Relaxed surfaces of TiMoN2 (Pmmn)

Miller indices refer to the conventional cell with roughly a = 2.9 Å, b = 5.4 Å, c = 5.0 Å. A slab's termination, or an adsorbate's site, needn't be the most stable one. Unless it was free, the lattice is the bulk crystal's, which may come from another functional.

A (001) slab with H2O added as an adsorbate (H2Mo12N24OTi12), relaxed in r2SCAN with the first 24 atoms held:
51
Lattice="2.8756 5.4006 0 -5.7513 5.4006 0 0 0 23.774" pbc="T T F"
Mo -3.595 4.05 6.263
Mo -0.719 4.05 6.263
Mo 2.157 4.05 6.263
N -2.157 2.729 6.912
N 0.719 2.729 6.912
N -5.032 5.372 6.912
N -2.157 5.372 6.912
N 0.719 5.372 6.912
N -2.157 8.129 6.912
Ti -0.719 1.35 7.673
Ti -3.595 6.751 7.673
Ti -0.719 6.751 7.673
Ti -2.157 4.05 8.605
Ti 0.719 4.05 8.605
Ti -2.157 9.451 8.605
N -0.719 2.703 9.394
N -3.595 5.398 9.394
N -0.719 5.398 9.394
N 2.157 5.398 9.394
N -3.595 8.103 9.394
N -0.719 8.103 9.394
Mo 0.719 1.35 10.166
Mo -2.157 6.751 10.166
Mo 0.719 6.751 10.166
Mo -0.72 4.05 11.106
Mo -3.595 4.052 11.108
Mo -3.593 9.451 11.106
N -2.159 2.698 11.876
N 0.719 2.701 11.88
N -5.032 5.403 11.878
N -2.159 5.402 11.88
N 0.72 5.404 11.876
N -2.154 8.098 11.875
Ti -0.709 1.353 12.683
Ti -0.719 6.746 12.653
Ti -3.604 6.754 12.684
Ti -2.156 4.045 13.602
Ti 0.721 4.041 13.579
Ti -2.158 9.45 13.604
N -0.739 2.665 14.344
N -3.576 8.066 14.344
N -3.6 5.424 14.374
N -0.713 5.415 14.362
N 2.159 5.424 14.368
N -0.72 8.066 14.355
Mo -2.148 6.746 15.006
Mo 0.711 6.746 15.005
Mo -5.033 6.732 15.059
H -0.064 3.338 16.722
H 1.478 3.354 16.732
O 0.712 2.767 16.836

A (001) slab with NH3 added as an adsorbate (H3Mo12N25Ti12), relaxed in r2SCAN with the first 24 atoms held:
52
Lattice="2.8756 5.4006 0 -5.7513 5.4006 0 0 0 23.774" pbc="T T F"
Mo -3.595 4.05 6.263
Mo -0.719 4.05 6.263
Mo 2.157 4.05 6.263
N -2.157 2.729 6.912
N 0.719 2.729 6.912
N -5.032 5.372 6.912
N -2.157 5.372 6.912
N 0.719 5.372 6.912
N -2.157 8.129 6.912
Ti -0.719 1.35 7.673
Ti -3.595 6.751 7.673
Ti -0.719 6.751 7.673
Ti -2.157 4.05 8.605
Ti 0.719 4.05 8.605
Ti -2.157 9.451 8.605
N -0.719 2.703 9.394
N -3.595 5.398 9.394
N -0.719 5.398 9.394
N 2.157 5.398 9.394
N -3.595 8.103 9.394
N -0.719 8.103 9.394
Mo 0.719 1.35 10.166
Mo -2.157 6.751 10.166
Mo 0.719 6.751 10.166
Mo 2.156 4.05 11.106
Mo -3.593 4.05 11.107
Mo -0.719 4.053 11.109
N -2.152 2.697 11.874
N 0.715 2.698 11.874
N -5.032 5.404 11.876
N -2.156 5.404 11.878
N 0.718 5.403 11.88
N -2.156 8.102 11.88
Ti -0.718 1.344 12.651
Ti -3.586 6.754 12.683
Ti -0.727 6.755 12.684
Ti 0.721 4.043 13.603
Ti -2.159 4.05 13.606
Ti -2.154 9.437 13.58
N -3.619 8.061 14.336
N -0.695 8.061 14.336
N -0.719 2.665 14.357
N -3.594 5.426 14.367
N -0.724 5.427 14.374
N 2.163 5.415 14.365
Mo 0.709 1.347 15.01
Mo 0.73 6.747 15.008
Mo -2.158 6.729 15.074
N -2.151 8.167 16.833
H -2.974 8.765 16.779
H -1.329 8.766 16.773
H -2.148 7.717 17.74
